Relaxed structures from a DFT study of NH2N adsorbed on Rh(211)

They can include metastable forms and reference structures, such as a clean host or a free molecule. Learned potentials proposed many of the starting structures, and made any amorphous part.

A slab (H2N2Rh72), relaxed in rev-vdW-DF2 with the first 36 atoms held:
76
Lattice="10.4379 0 0 -2.0876 10.227 0 0 0 25" pbc="T T F"
Rh 9.394 0.852 6
Rh 7.307 2.557 6
Rh 5.219 4.261 6
Rh 3.131 5.966 6
Rh 1.044 7.67 6
Rh -1.044 9.375 6
Rh 3.479 0 6.778
Rh 1.392 1.704 6.778
Rh -0.696 3.409 6.778
Rh 7.654 5.114 6.778
Rh 5.567 6.818 6.778
Rh 3.479 8.523 6.778
Rh 5.915 0.852 7.556
Rh 3.827 2.557 7.556
Rh 1.74 4.261 7.556
Rh -0.348 5.966 7.556
Rh 8.002 7.67 7.556
Rh 5.915 9.375 7.556
Rh 0 0 8.334
Rh 8.35 1.704 8.334
Rh 6.263 3.409 8.334
Rh 4.175 5.114 8.334
Rh 2.088 6.818 8.334
Rh 0 8.523 8.334
Rh 2.436 0.852 9.112
Rh 0.348 2.557 9.112
Rh 8.698 4.261 9.112
Rh 6.611 5.966 9.112
Rh 4.523 7.67 9.112
Rh 2.436 9.375 9.112
Rh 6.959 0 9.89
Rh 4.871 1.704 9.89
Rh 2.783 3.409 9.89
Rh 0.696 5.114 9.89
Rh -1.392 6.818 9.89
Rh 6.959 8.523 9.89
Rh 9.384 0.838 10.658
Rh 7.293 2.544 10.658
Rh 5.213 4.254 10.653
Rh 3.121 5.95 10.658
Rh 1.032 7.657 10.658
Rh -1.053 9.363 10.659
Rh 1.38 1.682 11.411
Rh 9.723 3.384 11.391
Rh 7.638 5.094 11.396
Rh 5.552 6.798 11.396
Rh 3.458 8.499 11.39
Rh 1.372 10.211 11.411
Rh 5.901 0.852 12.178
Rh 3.832 2.563 12.165
Rh 1.742 4.248 12.178
Rh -0.349 5.964 12.178
Rh 8.001 7.668 12.179
Rh 5.914 9.373 12.178
Rh 8.336 1.699 13.032
Rh 6.256 3.405 13.039
Rh 4.173 5.106 13.039
Rh 2.085 6.802 13.032
Rh 0 0.002 13.051
Rh 0.002 8.523 13.051
Rh 0.294 2.562 13.685
Rh 8.686 4.257 13.696
Rh 6.604 5.958 13.7
Rh 4.522 7.657 13.696
Rh 2.452 9.323 13.685
Rh 2.393 0.8 13.78
Rh 0.658 5.073 14.416
Rh 9.01 6.775 14.416
Rh 6.924 8.479 14.416
Rh 4.839 10.182 14.416
Rh 4.888 1.656 14.477
Rh 2.733 3.416 14.477
N 3.142 1.717 15.409
N 2.889 1.407 16.713
H 3.236 0.479 16.971
H 1.91 1.563 16.972

A slab (H2N2Rh72), relaxed in rev-vdW-DF2 with the first 36 atoms held:
76
Lattice="10.4379 0 0 -2.0876 10.227 0 0 0 25" pbc="T T F"
Rh 9.394 0.852 6
Rh 7.307 2.557 6
Rh 5.219 4.261 6
Rh 3.131 5.966 6
Rh 1.044 7.67 6
Rh -1.044 9.375 6
Rh 3.479 0 6.778
Rh 1.392 1.704 6.778
Rh -0.696 3.409 6.778
Rh 7.654 5.114 6.778
Rh 5.567 6.818 6.778
Rh 3.479 8.523 6.778
Rh 5.915 0.852 7.556
Rh 3.827 2.557 7.556
Rh 1.74 4.261 7.556
Rh -0.348 5.966 7.556
Rh 8.002 7.67 7.556
Rh 5.915 9.375 7.556
Rh 0 0 8.334
Rh 8.35 1.704 8.334
Rh 6.263 3.409 8.334
Rh 4.175 5.114 8.334
Rh 2.088 6.818 8.334
Rh 0 8.523 8.334
Rh 2.436 0.852 9.112
Rh 0.348 2.557 9.112
Rh 8.698 4.261 9.112
Rh 6.611 5.966 9.112
Rh 4.523 7.67 9.112
Rh 2.436 9.375 9.112
Rh 6.959 0 9.89
Rh 4.871 1.704 9.89
Rh 2.783 3.409 9.89
Rh 0.696 5.114 9.89
Rh -1.392 6.818 9.89
Rh 6.959 8.523 9.89
Rh -1.051 9.366 10.626
Rh 9.386 0.838 10.662
Rh 7.293 2.544 10.655
Rh 5.209 4.249 10.657
Rh 3.122 5.95 10.655
Rh 1.032 7.659 10.662
Rh 1.373 1.681 11.406
Rh 9.721 3.387 11.399
Rh 7.632 5.086 11.402
Rh 5.544 6.79 11.402
Rh 3.462 8.497 11.399
Rh 1.373 10.204 11.406
Rh 7.984 7.648 12.144
Rh 5.916 0.855 12.178
Rh 3.8 2.523 12.203
Rh 1.742 4.263 12.178
Rh -0.351 5.957 12.172
Rh 5.907 9.37 12.172
Rh 8.358 1.698 13.033
Rh 6.265 3.405 13.038
Rh 4.171 5.115 13.038
Rh 2.08 6.825 13.033
Rh -0.003 8.524 13.027
Rh -2.085 10.224 13.027
Rh 0.333 2.589 13.7
Rh 8.689 4.273 13.703
Rh 6.593 5.944 13.709
Rh 4.536 7.663 13.703
Rh 2.47 9.367 13.7
Rh 2.439 0.857 13.823
Rh 4.869 1.668 14.424
Rh 2.748 3.4 14.424
Rh 0.66 5.086 14.418
Rh 9.018 6.793 14.435
Rh 6.94 8.49 14.435
Rh 4.851 10.186 14.418
N -1.346 9.004 14.561
N -0.61 9.905 15.429
H 0.828 0.225 16.01
H 0.056 9.378 16.009

A slab (H2N2Rh72), relaxed in rev-vdW-DF2 with the first 36 atoms held:
76
Lattice="10.4379 0 0 -2.0876 10.227 0 0 0 25" pbc="T T F"
Rh 9.394 0.852 6
Rh 7.307 2.557 6
Rh 5.219 4.261 6
Rh 3.131 5.966 6
Rh 1.044 7.67 6
Rh -1.044 9.375 6
Rh 3.479 0 6.778
Rh 1.392 1.704 6.778
Rh -0.696 3.409 6.778
Rh 7.654 5.114 6.778
Rh 5.567 6.818 6.778
Rh 3.479 8.523 6.778
Rh 5.915 0.852 7.556
Rh 3.827 2.557 7.556
Rh 1.74 4.261 7.556
Rh -0.348 5.966 7.556
Rh 8.002 7.67 7.556
Rh 5.915 9.375 7.556
Rh 0 0 8.334
Rh 8.35 1.704 8.334
Rh 6.263 3.409 8.334
Rh 4.175 5.114 8.334
Rh 2.088 6.818 8.334
Rh 0 8.523 8.334
Rh 2.436 0.852 9.112
Rh 0.348 2.557 9.112
Rh 8.698 4.261 9.112
Rh 6.611 5.966 9.112
Rh 4.523 7.67 9.112
Rh 2.436 9.375 9.112
Rh 6.959 0 9.89
Rh 4.871 1.704 9.89
Rh 2.783 3.409 9.89
Rh 0.696 5.114 9.89
Rh -1.392 6.818 9.89
Rh 6.959 8.523 9.89
Rh 9.384 0.84 10.649
Rh 7.29 2.543 10.652
Rh 5.207 4.245 10.657
Rh 3.119 5.951 10.658
Rh 1.031 7.655 10.657
Rh -1.053 9.355 10.652
Rh 1.376 1.679 11.399
Rh 9.72 3.388 11.399
Rh 7.631 5.095 11.401
Rh 5.55 6.796 11.399
Rh 3.461 8.501 11.399
Rh 1.378 10.2 11.401
Rh 5.93 0.837 12.21
Rh 3.831 2.552 12.181
Rh 1.739 4.26 12.176
Rh -0.353 5.969 12.181
Rh 7.984 7.682 12.21
Rh 5.916 9.377 12.169
Rh 0.007 0.001 13.01
Rh 8.35 1.712 13.01
Rh 6.259 3.397 13.037
Rh 4.177 5.113 13.049
Rh 2.087 6.819 13.049
Rh -0.011 8.516 13.037
Rh 2.428 0.844 13.697
Rh 0.346 2.554 13.697
Rh 8.691 4.252 13.697
Rh 6.6 5.951 13.694
Rh 4.499 7.641 13.684
Rh 2.423 9.361 13.694
Rh 4.831 1.657 14.424
Rh 2.752 3.363 14.415
Rh 0.657 5.073 14.415
Rh 9.008 6.77 14.424
Rh 6.933 0.022 14.495
Rh 6.985 8.502 14.496
N 6.348 9.906 15.651
N 9.079 0.468 16.481
H 10.086 0.316 16.59
H 8.729 1.424 16.588

A slab (H2N2Rh72), relaxed in rev-vdW-DF2 with the first 36 atoms held:
76
Lattice="10.4379 0 0 -2.0876 10.227 0 0 0 25" pbc="T T F"
Rh 9.394 0.852 6
Rh 7.307 2.557 6
Rh 5.219 4.261 6
Rh 3.131 5.966 6
Rh 1.044 7.67 6
Rh -1.044 9.375 6
Rh 3.479 0 6.778
Rh 1.392 1.704 6.778
Rh -0.696 3.409 6.778
Rh 7.654 5.114 6.778
Rh 5.567 6.818 6.778
Rh 3.479 8.523 6.778
Rh 5.915 0.852 7.556
Rh 3.827 2.557 7.556
Rh 1.74 4.261 7.556
Rh -0.348 5.966 7.556
Rh 8.002 7.67 7.556
Rh 5.915 9.375 7.556
Rh 0 0 8.334
Rh 8.35 1.704 8.334
Rh 6.263 3.409 8.334
Rh 4.175 5.114 8.334
Rh 2.088 6.818 8.334
Rh 0 8.523 8.334
Rh 2.436 0.852 9.112
Rh 0.348 2.557 9.112
Rh 8.698 4.261 9.112
Rh 6.611 5.966 9.112
Rh 4.523 7.67 9.112
Rh 2.436 9.375 9.112
Rh 6.959 0 9.89
Rh 4.871 1.704 9.89
Rh 2.783 3.409 9.89
Rh 0.696 5.114 9.89
Rh -1.392 6.818 9.89
Rh 6.959 8.523 9.89
Rh 9.385 0.837 10.657
Rh 7.297 2.542 10.656
Rh 5.214 4.255 10.651
Rh 3.119 5.953 10.656
Rh 1.031 7.658 10.657
Rh -1.054 9.362 10.659
Rh 1.383 1.673 11.417
Rh 9.73 3.382 11.391
Rh 7.641 5.093 11.399
Rh 5.55 6.8 11.399
Rh 3.455 8.505 11.391
Rh 1.362 10.213 11.417
Rh 5.896 0.863 12.194
Rh 3.838 2.569 12.158
Rh 1.754 4.245 12.194
Rh -0.342 5.957 12.181
Rh 8.002 7.67 12.178
Rh 5.906 9.379 12.181
Rh 8.339 1.707 13.035
Rh 6.263 3.417 13.028
Rh 4.183 5.115 13.028
Rh 2.092 6.808 13.035
Rh 0.001 8.509 13.04
Rh 8.337 10.226 13.04
Rh 2.394 0.802 13.736
Rh 0.32 2.558 13.685
Rh 8.695 4.258 13.696
Rh 6.609 5.964 13.701
Rh 4.52 7.667 13.696
Rh 2.442 9.347 13.685
Rh 0.667 5.07 14.42
Rh 9.016 6.779 14.415
Rh 6.926 8.485 14.415
Rh 4.835 10.19 14.42
Rh 4.879 1.68 14.5
Rh 2.758 3.412 14.5
N 3.448 2.092 15.788
N 2.549 0.991 15.867
H 2.978 0.172 16.317
H 1.66 1.248 16.317

A slab (H2N2Rh72), relaxed in rev-vdW-DF2 with the first 36 atoms held:
76
Lattice="10.4379 0 0 -2.0876 10.227 0 0 0 25" pbc="T T F"
Rh 9.394 0.852 6
Rh 7.307 2.557 6
Rh 5.219 4.261 6
Rh 3.131 5.966 6
Rh 1.044 7.67 6
Rh -1.044 9.375 6
Rh 3.479 0 6.778
Rh 1.392 1.704 6.778
Rh -0.696 3.409 6.778
Rh 7.654 5.114 6.778
Rh 5.567 6.818 6.778
Rh 3.479 8.523 6.778
Rh 5.915 0.852 7.556
Rh 3.827 2.557 7.556
Rh 1.74 4.261 7.556
Rh -0.348 5.966 7.556
Rh 8.002 7.67 7.556
Rh 5.915 9.375 7.556
Rh 0 0 8.334
Rh 8.35 1.704 8.334
Rh 6.263 3.409 8.334
Rh 4.175 5.114 8.334
Rh 2.088 6.818 8.334
Rh 0 8.523 8.334
Rh 2.436 0.852 9.112
Rh 0.348 2.557 9.112
Rh 8.698 4.261 9.112
Rh 6.611 5.966 9.112
Rh 4.523 7.67 9.112
Rh 2.436 9.375 9.112
Rh 6.959 0 9.89
Rh 4.871 1.704 9.89
Rh 2.783 3.409 9.89
Rh 0.696 5.114 9.89
Rh -1.392 6.818 9.89
Rh 6.959 8.523 9.89
Rh 9.385 0.838 10.656
Rh 7.294 2.544 10.659
Rh 5.209 4.251 10.658
Rh 3.12 5.951 10.659
Rh 1.03 7.658 10.658
Rh -1.05 9.368 10.653
Rh 1.376 1.685 11.395
Rh 9.72 3.388 11.391
Rh 7.629 5.096 11.416
Rh 5.553 6.793 11.413
Rh 3.46 8.498 11.39
Rh 1.375 10.208 11.395
Rh 5.913 0.85 12.176
Rh 3.825 2.555 12.178
Rh 1.737 4.26 12.177
Rh -0.363 5.969 12.183
Rh 8.008 7.678 12.167
Rh 5.919 9.359 12.178
Rh 8.349 1.689 13.032
Rh 6.262 3.408 13.049
Rh 2.073 6.815 13.033
Rh -0.005 8.524 13.037
Rh -2.084 10.222 13.037
Rh 4.175 5.115 13.054
Rh 2.431 0.848 13.702
Rh 0.348 2.544 13.694
Rh 8.712 4.208 13.684
Rh 4.466 7.672 13.683
Rh 2.424 9.372 13.695
Rh 6.576 5.924 13.771
Rh 4.837 1.663 14.416
Rh 2.748 3.369 14.416
Rh 0.665 5.068 14.416
Rh 4.83 10.186 14.415
Rh -1.371 6.765 14.473
Rh 6.904 8.544 14.479
N 7.309 6.829 15.399
N 7.045 6.488 16.695
H 6.051 6.3 16.86
H 7.458 7.138 17.369
